Relaxed point defects in Ag2CdSiSe2S2 (C2)

Each is one defect in a periodic cell, named by the atoms that it adds and removes. Nearby atoms may have rearranged, and its site needn't be the most stable one. Unless it was free, the lattice is the bulk crystal's, which may come from another functional.

One interstitial Ag atom (Ag13Cd6S12Se12Si6, charge +1), relaxed in r2SCAN+rVV10:
49
Lattice="4.0226 -8.4564 5.1818 4.0226 8.4564 5.1818 -4.9163 0 10.1957" pbc="T T T"
S 0.472 1.338 1.951
Ag 1.517 -2.865 3.655
Ag 1.515 2.814 3.667
Se -0.326 -1.053 4.297
Cd 3.98 -5.502 5.21
Se 2.013 -3.944 6.027
Se 2.051 1.706 6.03
Ag 0.107 0.037 6.728
S -2.105 1.251 6.895
S 4.525 4.126 7.129
S 4.432 -1.452 7.164
Si 2.815 -8.267 7.758
Si 2.772 -2.65 7.752
Si 2.847 2.987 7.753
S 1.071 -1.536 8.381
S 1.157 4.169 8.363
Ag -0.656 2.318 8.522
Ag -0.955 -2.991 8.754
Ag 5.501 -0.111 8.959
Se -2.836 -1.163 9.351
Se 3.556 -3.967 9.454
Se 3.59 1.683 9.473
Cd 1.483 -5.408 10.237
Cd 1.584 0.159 10.252
Cd 1.707 5.982 10.311
Ag -0.567 4.236 10.508
Se -0.525 -3.961 11.156
Se -0.466 1.583 11.222
Se 6.079 -1.19 11.282
Ag 4.073 -2.885 11.812
Ag -2.496 -0.196 11.764
Ag 4.146 2.749 11.841
S 2.017 -1.49 12.199
S 2.026 4.092 12.168
Si 0.334 -2.627 12.804
Si 0.299 -8.343 12.863
Si 0.387 2.939 12.91
S -1.313 -1.488 13.51
S -1.292 4.139 13.489
S 5.121 1.279 13.566
Ag 3.141 -0.22 14.008
Se 1.098 -4.103 14.405
Se 1.23 1.63 14.566
Cd -0.841 0.207 15.399
Cd -0.828 5.819 15.421
Se 3.502 -1.263 16.382
Ag 1.323 -3.043 16.911
Ag 1.618 2.656 16.944
S 2.654 1.258 18.687

One interstitial Cd atom (Ag12Cd7S12Se12Si6, charge +2), relaxed in r2SCAN+rVV10:
49
Lattice="4.0226 -8.4564 5.1818 4.0226 8.4564 5.1818 -4.9163 0 10.1957" pbc="T T T"
S 0.424 1.282 1.999
Ag 1.581 -2.909 3.563
Ag 1.567 2.681 3.714
Se -0.364 -1.172 4.256
Cd 4.014 5.851 5.216
Cd 3.868 -5.54 5.322
Cd 4.074 0.16 5.301
Se 1.943 -3.902 6.008
Se 2.006 1.64 6.108
Ag 0.012 -0.112 6.681
S -2.197 1.161 6.775
S 4.538 -1.603 7.12
S 4.459 4.121 7.092
Ag -0.592 2.787 7.505
Si 2.799 -2.671 7.734
Si 2.749 -8.321 7.775
Si 2.843 2.954 7.784
S 1.146 -1.501 8.401
S 1.199 4.29 8.375
Ag -0.948 -2.885 8.591
Ag 5.431 -0.157 8.895
Se 3.546 -4.077 9.381
Se -2.872 -1.161 9.36
Se 3.605 1.69 9.503
Cd 1.39 -5.404 10.154
Cd -0.557 3.759 10.178
Cd 1.639 0.14 10.314
Cd 1.686 6.148 10.634
Se -0.533 -3.857 11.081
Se 6.004 -1.183 11.253
Se -0.44 1.484 11.379
Ag 4.053 -2.968 11.671
Ag -2.577 -0.279 11.793
Ag 4.136 2.769 11.869
S 1.953 4.03 12.178
S 2.071 -1.517 12.252
Si 0.343 -2.609 12.783
Si 0.213 -8.315 12.922
Si 0.36 2.892 13.057
S -1.283 -1.483 13.537
S -1.334 4.117 13.507
S 5.052 1.23 13.555
Ag 3.039 -0.189 14.088
Se 1.01 -4.21 14.355
Se 1.207 1.662 14.746
Se 3.407 -1.254 16.452
Ag 1.501 -3.216 16.754
Ag 1.694 2.829 17.074
S 2.585 1.279 18.757

One interstitial Cd atom (Ag12Cd7S12Se12Si6, charge +1, atomic moments summing to 0.6 μB), relaxed in r2SCAN+rVV10:
49
Lattice="4.0226 -8.4564 5.1818 4.0226 8.4564 5.1818 -4.9163 0 10.1957" pbc="T T T"
S 0.366 1.31 2.024
Ag 1.468 -2.914 3.589
Ag 1.592 2.714 3.707
Se -0.446 -1.198 4.311
Cd 4.056 5.817 5.235
Cd 3.743 -5.525 5.347
Se 2.087 1.536 6.01
Se 1.859 -3.86 6.051
Ag 0.021 -0.078 6.689
S -2.186 1.21 6.831
S 4.598 4.048 7.034
S 4.48 -1.553 7.149
Ag -0.533 2.681 7.707
Si 2.952 2.873 7.653
Si 2.739 -8.353 7.797
Si 2.765 -2.65 7.761
S 1.328 4.148 8.251
S 1.138 -1.457 8.438
Ag -1.029 -2.703 8.603
Ag 5.482 -0.22 8.971
Se 3.55 -4.059 9.386
Se -2.904 -1.058 9.454
Se 3.667 1.665 9.453
Cd 1.424 -5.435 10.159
Cd -0.621 4.077 10.177
Cd 1.683 0.172 10.34
Cd 1.537 5.953 10.467
Se -0.513 -3.863 10.997
Se -0.377 1.625 11.237
Se 6.018 -1.259 11.3
Ag 3.988 -3.012 11.745
Ag -2.452 0.008 11.819
Ag 4.135 2.693 11.851
S 2.016 -1.546 12.272
S 2.063 4.052 12.266
Si 0.281 -2.67 12.769
Si 0.205 -8.257 12.969
Si 0.414 2.914 13.002
S -1.372 -1.526 13.455
S -1.282 4.117 13.51
S 5.034 1.192 13.568
Ag 3.083 -0.313 14.128
Se 0.857 -4.208 14.388
Se 1.226 1.585 14.644
Cd -0.799 0.066 15.374
Se 3.416 -1.208 16.549
Ag 1.412 -3.127 16.851
Ag 1.817 2.739 16.934
S 2.545 1.314 18.774

One interstitial Si atom (Ag12Cd6S12Se12Si7, charge +4), loosely relaxed in r2SCAN+rVV10:
49
Lattice="4.0226 -8.4564 5.1818 4.0226 8.4564 5.1818 -4.9163 0 10.1957" pbc="T T T"
S 0.503 1.252 2.092
Ag 1.264 -2.641 3.303
Ag 1.556 2.74 3.756
Se -0.456 -1.07 4.39
Se 2.231 -3.943 5.863
Se 1.817 1.627 6.11
Ag -0.143 -0.066 6.845
S 4.382 -1.528 6.945
S 4.405 4.049 7.049
S -2.087 1.464 7.076
Si 2.78 -8.319 7.792
Si 2.729 2.941 7.759
Si 2.733 -2.729 7.878
S 1.062 -1.595 8.375
S 1.058 4.019 8.496
Ag -0.999 -3.002 8.592
Ag 5.652 -0.218 8.946
Ag -0.704 2.287 8.888
Se -2.883 -1.226 9.25
Se 3.62 1.46 9.279
Se 3.67 -3.935 9.499
Cd 1.576 -5.398 10.274
Cd 1.559 0.142 10.268
Cd 1.574 5.806 10.266
Se -0.527 -3.95 11.06
Se 6.013 -1.226 11.306
Se -0.497 1.449 11.283
Ag -2.549 -0.221 11.615
Ag 3.831 2.29 11.677
Ag 4.11 -2.987 11.974
S 2.065 4.024 12.045
S 2.06 -1.574 12.182
Si 0.401 -2.726 12.671
Si 0.35 -8.324 12.757
Si 0.397 2.946 12.787
S 5.216 1.463 13.482
S -1.288 4.042 13.5
S -1.255 -1.529 13.604
Ag 3.252 -0.043 13.726
Se 1.315 1.66 14.454
Se 0.91 -3.934 14.687
Cd -0.877 -6.034 15.363
Si -0.892 -2.705 15.373
Cd -0.893 0.868 15.36
Cd -0.898 5.812 15.367
Se 3.6 -1.083 16.162
Ag 1.564 2.75 16.829
Ag 1.866 -2.639 17.253
S 2.618 1.231 18.46

One interstitial Si atom (Ag12Cd6S12Se12Si7, charge +3, atomic moments summing to 0.6 μB), relaxed in r2SCAN+rVV10:
49
Lattice="4.0226 -8.4564 5.1818 4.0226 8.4564 5.1818 -4.9163 0 10.1957" pbc="T T T"
S 0.527 1.209 2.047
Ag 1.39 -2.721 3.424
Ag 1.532 2.744 3.696
Se -0.438 -1.121 4.36
Se 2.13 -4.015 5.958
Se 1.862 1.679 6.086
Ag -0.078 -0.047 6.766
S 4.361 -1.49 6.997
S -2.091 1.404 7.045
S 4.43 4.09 7.066
Si 2.801 -8.339 7.785
Si 2.756 2.97 7.758
Si 2.716 -2.71 7.879
S 1.067 -1.54 8.392
S 1.071 4.04 8.483
Ag -0.964 -2.99 8.598
Ag -0.785 2.391 8.849
Ag 5.582 -0.287 8.917
Se -2.883 -1.227 9.253
Se 3.64 1.528 9.314
Se 3.649 -3.939 9.505
Cd 1.572 -5.418 10.273
Cd 1.565 0.21 10.27
Cd 1.57 5.811 10.268
Se -0.51 -3.947 11.049
Se -0.509 1.516 11.249
Se 6.014 -1.231 11.304
Ag -2.477 -0.282 11.645
Ag 3.916 2.398 11.718
Ag 4.082 -2.987 11.961
S 2.053 4.045 12.063
S 2.061 -1.528 12.163
Si 0.418 -2.709 12.668
Si 0.326 -8.343 12.764
Si 0.372 2.974 12.791
S -1.233 -1.492 13.55
S 5.213 1.397 13.515
S -1.311 4.084 13.481
Ag 3.182 -0.03 13.803
Se 1.273 1.709 14.481
Se 1.01 -4.01 14.591
Cd -0.88 -5.968 15.364
Si -0.892 -2.755 15.371
Cd -0.893 0.7 15.362
Cd -0.897 5.812 15.366
Se 3.575 -1.133 16.192
Ag 1.592 2.759 16.89
Ag 1.732 -2.724 17.128
S 2.591 1.189 18.507

S in place of one Ag atom (Ag11Cd6S13Se12Si6, charge +1), loosely relaxed in r2SCAN+rVV10:
48
Lattice="4.0226 -8.4564 5.1818 4.0226 8.4564 5.1818 -4.9163 0 10.1957" pbc="T T T"
S 0.442 1.236 1.752
Ag 1.453 2.749 3.422
Ag 1.723 -2.243 3.831
Se -0.523 -1.07 4.246
Cd 4.202 0.477 5.683
Se 1.995 -3.925 5.854
Se 1.996 1.805 5.958
Ag 0.103 0.05 6.642
S -2.08 1.284 6.9
S 4.489 -1.596 7.131
S 4.416 4.288 7.333
Si 2.773 -8.283 7.597
Si 2.746 -2.701 7.676
Si 2.738 3.032 7.752
S 1.02 -1.596 8.267
S 0.974 4.04 8.422
Ag -1.246 -2.797 8.691
Ag 5.493 -0.061 8.848
Ag -0.912 2.399 8.806
Se 3.489 -4.07 9.35
Se -2.925 -0.932 9.411
Se 3.471 1.594 9.386
Cd 1.449 -5.537 10.164
Cd 1.478 0.045 10.196
Cd 1.549 5.749 10.26
Se -0.524 -3.956 11.061
Se 6.03 -1.23 11.146
Se -0.579 1.453 11.272
Ag 4.185 -3.043 11.706
Ag 4.141 2.747 11.653
S 2.125 -1.618 12.101
S 1.979 4.014 12.16
S -1.995 -0.392 12.625
Si 0.571 -2.903 12.72
Si 0.317 2.909 12.89
S 5.075 1.269 13.412
S -1.319 4.086 13.531
S -0.801 -1.541 13.79
Ag 3.131 -0.249 13.906
Se 1.189 -4.177 14.497
Se 1.23 1.592 14.524
Cd -0.975 -5.592 15.244
Cd -0.767 5.824 15.41
Se 3.524 -1.274 16.281
Ag 1.598 -3.066 16.882
Ag 1.409 2.842 16.852
Si 4.303 0.109 17.934
S 2.595 1.3 18.442

S in place of one Cd atom (Ag12Cd5S13Se12Si6, charge +1, atomic moments summing to 0.8 μB), loosely relaxed in r2SCAN+rVV10:
48
Lattice="4.0226 -8.4564 5.1818 4.0226 8.4564 5.1818 -4.9163 0 10.1957" pbc="T T T"
S 0.202 1.239 1.854
Ag 1.413 -2.72 3.242
Ag 1.575 2.483 3.443
Se -0.518 -1.281 4.317
Se 2.252 -3.61 5.869
Se 1.982 1.568 5.976
Ag 0.094 -0.176 6.661
S 4.44 3.984 7.034
S -1.925 1.267 7.05
S 4.55 -1.405 7.259
Si -3.597 0.025 7.57
Si 2.733 2.871 7.699
Si 2.912 -2.604 7.876
S 1 3.956 8.335
S 1.122 -1.616 8.432
Ag -0.954 -3.054 8.821
Ag 5.696 0.142 8.924
Ag -1.375 2.872 8.907
Se -2.832 -1.251 9.347
Se 3.653 -4.134 9.384
Se 3.569 1.661 9.468
Cd 1.565 -5.57 10.27
Cd 1.561 0.163 10.276
Cd 1.58 5.531 10.27
Se -0.44 1.653 11.101
Se -0.523 -4.144 11.179
Se 5.976 -1.252 11.202
Ag -2.589 0.131 11.634
Ag 4.093 -3.047 11.742
Ag 4.492 2.876 11.671
S 2.011 -1.617 12.118
S 2.129 3.964 12.221
Si 0.222 -2.604 12.675
Si 0.396 2.877 12.858
Si 6.738 0.032 12.976
S -1.41 -1.397 13.289
S 5.053 1.252 13.506
S -1.316 3.988 13.51
Ag 3.009 -0.168 13.894
Se 1.155 1.592 14.598
Se 0.875 -3.611 14.685
S -0.894 -4.81 15.374
Cd -0.886 0.086 15.374
Cd -0.89 5.769 15.365
Se 3.677 -1.28 16.223
Ag 1.546 2.492 17.161
Ag 1.737 -2.717 17.28
S 2.928 1.212 18.708

S in place of one Si atom (Ag12Cd6S13Se12Si5, charge +2), relaxed in r2SCAN+rVV10:
48
Lattice="4.0226 -8.4564 5.1818 4.0226 8.4564 5.1818 -4.9163 0 10.1957" pbc="T T T"
S 0.384 1.294 1.888
Ag 1.6 2.524 3.646
Ag 1.593 -3.104 3.766
Se -0.217 -1.203 4.271
Cd 3.894 5.798 5.137
Cd 4.001 0.153 5.155
Se 1.909 -4.094 6.13
Se 1.974 1.619 6.075
Ag 0.058 -0.243 6.676
S 4.465 -1.596 7.015
S -1.952 1.249 7.055
S 4.433 4.18 7.086
S 2.797 -8.264 7.729
Si 2.796 -2.688 7.735
Si 2.789 2.988 7.728
S 1.12 -1.597 8.443
S 1.141 4.17 8.373
Ag 5.522 -0.189 8.743
Ag -0.931 2.802 8.716
Ag -1.075 -2.868 8.816
Se 3.694 -4.068 9.36
Se -2.998 -1.152 9.408
Se 3.613 1.637 9.397
Cd 1.583 0.155 10.295
Cd 1.698 5.795 10.309
Cd 1.684 -5.397 10.467
Se -0.428 -3.988 11.127
Se -0.441 1.668 11.095
Se 5.828 -1.157 11.164
Ag 4.021 -3.04 11.716
Ag -2.381 0.004 11.736
Ag 3.961 2.51 11.837
S 2.044 -1.519 12.225
S 2.045 4.086 12.233
Si 0.344 -8.32 12.821
Si 0.338 -2.651 12.829
Si 0.333 2.957 12.83
S -1.38 -1.536 13.434
S -1.384 4.083 13.424
S 5.213 1.304 13.582
Ag 3.054 0.029 13.918
Se 1.108 -3.982 14.533
Se 1.11 1.678 14.572
Cd -0.996 -5.399 15.196
Se 3.676 -1.155 16.239
Ag 1.742 -2.861 16.848
Ag 1.588 2.814 16.955
S 2.644 1.259 18.594

S in place of one Si atom (Ag12Cd6S13Se12Si5, charge +1, atomic moments summing to 0.7 μB), loosely relaxed in r2SCAN+rVV10:
48
Lattice="4.0226 -8.4564 5.1818 4.0226 8.4564 5.1818 -4.9163 0 10.1957" pbc="T T T"
S 0.35 1.393 1.865
Ag 1.701 -3.296 3.674
Ag 1.597 2.503 3.699
Se -0.043 -1.442 4.39
Cd 3.873 0.147 5.136
Cd 3.802 5.812 5.121
Se 1.939 -4.05 6.141
Se 1.873 1.6 6.119
Ag -0.04 -0.394 6.67
S 4.454 -1.51 7.037
S 4.41 4.158 7.008
S -1.94 1.25 7.067
S 2.761 -8.168 7.725
Si 2.817 -2.657 7.743
Si 2.787 2.973 7.703
S 1.169 4.148 8.426
S 1.182 -1.542 8.488
Ag -0.946 2.845 8.718
Ag -1.019 -2.746 8.805
Ag 5.654 -0.361 8.881
Se 3.703 1.617 9.306
Se 3.718 -4.025 9.368
Se -3.053 -1.148 9.429
Cd 1.704 0.184 10.33
Cd 1.797 5.791 10.343
Cd 1.718 -5.466 10.37
Se -0.354 -3.988 11.084
Se -0.386 1.653 11.079
Se 5.74 -1.223 11.266
Ag -2.402 0.065 11.733
Ag 3.879 2.605 11.673
Ag 3.954 -3.18 11.792
S 2.078 -1.518 12.265
S 2.014 4.121 12.312
Si 0.342 -8.315 12.81
Si 0.355 -2.655 12.816
Si 0.308 2.956 12.842
S -1.389 -1.557 13.383
S 5.137 1.432 13.439
S -1.428 4.083 13.385
Ag 3.026 0.085 13.962
Se 1.084 -3.963 14.556
Se 1.021 1.66 14.599
Cd -1.015 -5.419 15.197
Se 3.728 -1.165 16.215
Ag 1.703 -2.751 16.873
Ag 1.628 2.885 16.932
S 2.625 1.257 18.548

Se in place of one Ag atom (Ag11Cd6S12Se13Si6, charge +1), loosely relaxed in r2SCAN+rVV10:
48
Lattice="4.0226 -8.4564 5.1818 4.0226 8.4564 5.1818 -4.9163 0 10.1957" pbc="T T T"
S 0.431 1.272 1.756
Ag 1.432 2.781 3.463
Ag 1.683 -2.318 3.82
Se -0.509 -1.051 4.25
Cd 4.179 0.417 5.599
Se 2.016 -3.971 5.882
Se 2.006 1.802 5.968
Ag 0.116 0.069 6.668
S -2.094 1.264 6.875
S 4.486 -1.591 7.142
S 4.417 4.284 7.327
Si 2.772 -8.282 7.605
Si 2.756 -2.718 7.676
Si 2.752 3.019 7.764
S 1.014 -1.621 8.252
S 0.989 4.02 8.446
Ag -1.247 -2.811 8.699
Ag -0.89 2.362 8.753
Ag 5.49 -0.083 8.879
Se 3.498 -4.038 9.387
Se -2.936 -0.941 9.389
Se 3.484 1.588 9.403
Cd 1.465 -5.528 10.156
Cd 1.515 -0.003 10.172
Cd 1.558 5.77 10.25
Se -0.506 -3.957 11.054
Se 6.036 -1.242 11.168
Se -0.544 1.466 11.258
Ag 4.121 2.748 11.675
Ag 4.187 -3.038 11.768
S 2.126 -1.608 12.112
S 1.969 4.023 12.152
Se -2.054 -0.214 12.588
Si 0.566 -2.891 12.725
Si 0.317 2.932 12.912
S 5.078 1.266 13.421
S -1.332 4.104 13.514
S -0.829 -1.605 13.809
Ag 3.099 -0.208 13.909
Se 1.228 -4.194 14.472
Se 1.225 1.631 14.55
Cd -0.949 -5.579 15.198
Cd -0.772 5.817 15.405
Se 3.513 -1.283 16.258
Ag 1.575 -3.062 16.849
Ag 1.443 2.872 16.888
Si 4.291 0.092 17.913
S 2.585 1.275 18.442

Se in place of one Cd atom (Ag12Cd5S12Se13Si6, charge +1, atomic moments summing to 0.8 μB), relaxed in r2SCAN+rVV10:
48
Lattice="4.0226 -8.4564 5.1818 4.0226 8.4564 5.1818 -4.9163 0 10.1957" pbc="T T T"
S 0.221 1.277 1.933
Ag 1.46 -2.696 3.21
Ag 1.624 2.501 3.512
Se -0.504 -1.298 4.325
Se 3.777 -4.923 4.883
Cd 4.015 0.088 5.197
Cd 4.024 5.79 5.191
Se 2.055 -3.54 5.928
Se 1.962 1.55 6.015
Ag 0.07 -0.233 6.679
S -1.944 1.247 7.033
S 4.44 3.997 7.032
S 4.558 -1.454 7.216
Si -3.606 0.018 7.587
Si 2.751 2.876 7.712
Si 2.731 -8.409 7.832
Si 2.895 -2.604 7.87
S 1.029 3.985 8.335
S 1.162 -1.551 8.499
Ag -0.932 -2.968 8.761
Ag 5.623 0.034 8.94
Ag -1.215 2.787 8.857
Se 3.665 -4.125 9.377
Se -2.837 -1.225 9.375
Se 3.595 1.679 9.483
Cd 1.587 -5.557 10.265
Cd 1.596 0.206 10.347
Cd 1.595 5.535 10.293
Se -0.469 -4.075 11.116
Se -0.449 1.654 11.136
Se 5.994 -1.233 11.243
Ag 4.101 -3.046 11.728
Ag -2.608 0.13 11.666
Ag 4.474 2.879 11.719
S 2.067 -1.584 12.171
S 2.118 3.969 12.246
Si 0.277 -2.591 12.672
Si 0.382 2.895 12.881
S -1.357 -1.391 13.292
S 5.058 1.253 13.534
S -1.317 4.035 13.513
Ag 3.011 -0.138 13.974
Se 0.883 -3.791 14.593
Se 1.13 1.602 14.613
Se 3.673 -1.313 16.255
Ag 1.692 -2.849 17.097
Ag 1.615 2.604 17.076
S 2.84 1.167 18.646

Se in place of one Si atom (Ag12Cd6S12Se13Si5, charge +2), relaxed in r2SCAN+rVV10:
48
Lattice="4.0226 -8.4564 5.1818 4.0226 8.4564 5.1818 -4.9163 0 10.1957" pbc="T T T"
S 0.697 1.324 1.827
Ag 1.636 -3.275 3.712
Ag 1.675 2.517 3.698
Se -0.105 -1.351 4.24
Cd 3.84 0.184 5.133
Cd 3.84 5.805 5.075
Se 1.937 -4.109 6.138
Se 1.852 1.63 6.13
Ag -0.126 -0.341 6.639
S 4.408 -1.494 7.036
S 4.405 4.178 7.014
S -1.957 1.305 7.051
Se 2.798 -8.235 7.724
Si 2.796 -2.678 7.731
Si 2.786 2.984 7.728
S 1.169 -1.513 8.424
S 1.16 4.161 8.439
Ag -0.974 2.847 8.733
Ag -1.001 -2.697 8.793
Ag 5.71 -0.303 8.803
Se 3.678 -4.078 9.341
Se 3.739 1.647 9.336
Se -3.033 -1.145 9.397
Cd 1.586 -5.459 10.291
Cd 1.741 0.187 10.299
Cd 1.763 5.789 10.35
Se -0.417 -3.955 11.095
Se -0.309 1.695 11.061
Se 5.728 -1.319 11.211
Ag -2.15 -0.05 11.658
Ag 3.934 -3.217 11.768
Ag 3.893 2.51 11.781
S 2.054 -1.547 12.212
S 2.07 4.131 12.307
Si 0.346 -8.276 12.82
Si 0.342 -2.662 12.828
Si 0.335 3.001 12.831
S -1.404 4.128 13.344
S -1.393 -1.581 13.447
S 4.895 1.304 13.626
Ag 2.8 -0.056 14.048
Se 1.121 -3.931 14.571
Se 0.978 1.711 14.619
Cd -0.881 -5.452 15.338
Se 3.73 -1.164 16.262
Ag 1.656 -2.667 16.887
Ag 1.617 2.886 16.944
S 2.651 1.314 18.583

Se in place of one Si atom (Ag12Cd6S12Se13Si5, charge +1, atomic moments summing to 0.7 μB), relaxed in r2SCAN+rVV10:
48
Lattice="4.0226 -8.4564 5.1818 4.0226 8.4564 5.1818 -4.9163 0 10.1957" pbc="T T T"
S 0.738 1.323 1.801
Ag 1.661 -3.243 3.703
Ag 1.651 2.542 3.702
Se -0.137 -1.314 4.254
Cd 3.848 0.188 5.147
Cd 3.849 5.825 5.096
Se 1.955 -4.111 6.123
Se 1.856 1.633 6.13
Ag -0.075 -0.352 6.649
S 4.415 -1.518 7.024
S -1.957 1.287 7.042
S 4.407 4.184 7.024
Se 2.797 -8.191 7.731
Si 2.796 -2.693 7.734
Si 2.789 2.991 7.725
S 1.166 -1.533 8.445
S 1.163 4.168 8.434
Ag -0.969 2.853 8.705
Ag -1.005 -2.755 8.783
Ag 5.662 -0.322 8.812
Se 3.731 1.647 9.328
Se 3.653 -4.091 9.353
Se -3.018 -1.155 9.379
Cd 1.571 -5.477 10.297
Cd 1.74 0.192 10.297
Cd 1.751 5.814 10.341
Se -0.309 1.706 11.048
Se -0.419 -3.954 11.107
Se 5.751 -1.29 11.213
Ag -2.133 -0.067 11.628
Ag 3.926 -3.207 11.772
Ag 3.917 2.546 11.759
S 2.051 -1.536 12.215
S 2.051 4.13 12.284
Si 0.343 -8.275 12.821
Si 0.343 -2.658 12.826
Si 0.334 2.993 12.829
S -1.379 -1.56 13.444
S -1.39 4.125 13.371
S 4.849 1.316 13.643
Ag 2.791 -0.06 14.059
Se 1.116 -3.936 14.554
Se 0.979 1.72 14.621
Cd -0.876 -5.468 15.335
Se 3.704 -1.169 16.276
Ag 1.663 -2.737 16.893
Ag 1.623 2.882 16.969
S 2.644 1.294 18.598

Ag in place of one S atom (Ag13Cd6S11Se12Si6, charge +1), relaxed in r2SCAN+rVV10:
48
Lattice="4.0226 -8.4564 5.1818 4.0226 8.4564 5.1818 -4.9163 0 10.1957" pbc="T T T"
Ag 0.786 2.069 2.767
Ag 1.548 -2.855 3.654
Se -0.384 -1.123 4.332
Cd 3.8 5.532 5.077
Cd 3.939 0.176 5.219
Ag 4.069 -7.932 5.763
Se 1.97 1.792 5.945
Se 1.982 -4.02 6.003
Ag 0.303 -0.095 6.71
S 4.457 -1.502 7.136
S -1.897 1.206 7.105
S 4.488 4.14 7.127
Si 2.821 -2.738 7.718
Si 2.807 2.958 7.723
Si 2.817 -8.288 7.825
S 1.139 -1.654 8.444
S 1.168 4.168 8.381
Ag -1.008 2.914 8.675
Ag -0.989 -2.958 8.946
Ag 5.578 -0.103 8.934
Se 3.737 -4.219 9.25
Se 3.648 1.694 9.447
Se -3.058 -1.228 9.467
Cd 1.675 0.128 10.252
Cd 1.584 5.824 10.314
Cd 1.682 -5.532 10.377
Se -0.349 1.68 10.999
Se -0.354 -4.076 11.23
Se 5.952 -1.26 11.331
Ag 3.977 -3.269 11.653
Ag -2.3 0.122 11.722
Ag 3.946 2.769 11.884
S 2.138 -1.576 12.14
S 1.906 4.203 12.316
Si 0.391 -8.331 12.848
Si 0.405 -2.623 12.833
Si 0.268 2.918 12.833
S -1.302 -1.464 13.4
S -1.601 3.78 13.43
S 5.15 1.332 13.572
Ag 3.074 -0.054 13.856
Se 1.095 1.6 14.525
Se 1.254 -3.75 14.646
Cd -0.761 -5.191 15.379
Se 3.571 -1.102 16.302
Ag 1.587 2.724 16.871
Ag 1.74 -2.753 17.247
S 2.774 1.371 18.681

Ag in place of one S atom (Ag13Cd6S11Se12Si6, charge +3), loosely relaxed in r2SCAN+rVV10:
48
Lattice="4.0226 -8.4564 5.1818 4.0226 8.4564 5.1818 -4.9163 0 10.1957" pbc="T T T"
Ag -0.018 0.337 0.7
Ag 1.666 -3.026 3.693
Ag 1.756 2.985 4
Se -0.243 -1.142 4.184
Cd 3.965 5.48 5.124
Cd 3.93 0.186 5.157
Se 1.841 -4.1 6.082
Se 1.917 1.595 6.129
Ag -0.063 -0.235 6.649
S 4.36 -1.54 7.053
S 4.504 4.082 7.132
S -1.947 1.315 7.166
Si 2.724 -2.716 7.706
Si 2.827 2.929 7.765
S 1.073 -1.571 8.389
S 1.253 4.234 8.404
Ag -0.849 2.972 8.68
Ag 5.524 -0.26 8.824
Ag -1.016 -2.863 8.908
Se 3.525 -4.198 9.288
Se 3.661 1.593 9.417
Se -3.064 -1.169 9.473
Cd 1.652 0.108 10.262
Cd 1.532 -5.562 10.398
Cd 1.758 5.789 10.418
Se -0.319 1.735 10.996
Se -0.433 -4.005 11.177
Se 5.877 -1.425 11.218
Ag -2.13 0.005 11.572
Ag 3.959 -3.323 11.706
Ag 3.939 2.504 11.835
S 2.138 -1.553 12.172
S 2.105 4.133 12.306
Si 0.373 -8.287 12.844
Si 0.399 -2.612 12.797
Si 0.37 2.981 12.785
Si 6.529 -0.161 13.004
S -1.327 4.213 13.175
S -1.328 -1.485 13.415
S 5.104 1.225 13.585
Ag 2.896 0.032 13.933
Se 1.174 -3.882 14.533
Se 1.023 1.72 14.581
Cd -1.063 -5.06 14.964
Se 3.736 -1.086 16.245
Ag 1.632 -2.57 16.791
Ag 1.649 2.733 16.948
S 2.658 1.257 18.706

Ag in place of one S atom (Ag13Cd6S11Se12Si6, charge -1), loosely relaxed in r2SCAN+rVV10:
48
Lattice="4.0226 -8.4564 5.1818 4.0226 8.4564 5.1818 -4.9163 0 10.1957" pbc="T T T"
Ag 0.351 0.927 0.942
Ag 1.361 2.535 3.024
Ag 1.367 -2.884 3.685
Se -0.613 -1.239 4.227
Cd 3.936 0.158 5.104
Cd 3.915 5.785 5.216
Se 1.952 1.765 5.843
Se 2.102 -4.08 5.912
Ag 0.174 -0.108 6.476
S -2.04 1.176 7.009
S 4.344 -1.522 7.09
S 4.526 4.077 7.054
Si 2.818 2.946 7.636
Si 2.681 -2.755 7.666
S 1.017 -1.586 8.313
S 1.161 4.067 8.359
Ag -1.073 2.854 8.495
Ag 5.646 -0.29 8.895
Ag -1.112 -2.825 9.049
Se 3.502 -4.193 9.287
Se 3.697 1.617 9.284
Se -2.97 -1.035 9.641
Cd 1.476 -5.709 10.146
Cd 1.636 0.218 10.074
Cd 1.518 5.698 10.379
Se -0.232 1.872 10.975
Se -0.414 -4.125 11.208
Se 5.696 -1.542 11.203
Ag 4.123 2.684 11.705
Ag 3.728 -3.302 11.755
S 1.987 -1.426 11.987
Ag -2.078 0.427 12.048
S 2.156 4.159 12.355
Si 0.366 -2.583 12.714
Si 6.704 -0.027 12.71
Si 0.458 2.977 12.868
Si 0.293 -8.335 12.965
S -1.396 -1.552 13.368
S 4.963 1.097 13.433
S -1.264 4.009 13.552
Ag 3.002 -0.351 14.027
Se 1.435 -3.578 14.453
Se 1.157 1.572 14.558
Cd -0.223 -4.971 15.94
Se 3.517 -1.245 16.487
Ag 1.631 2.553 17.036
Ag 1.517 -2.899 17.237
S 2.73 1.31 18.897
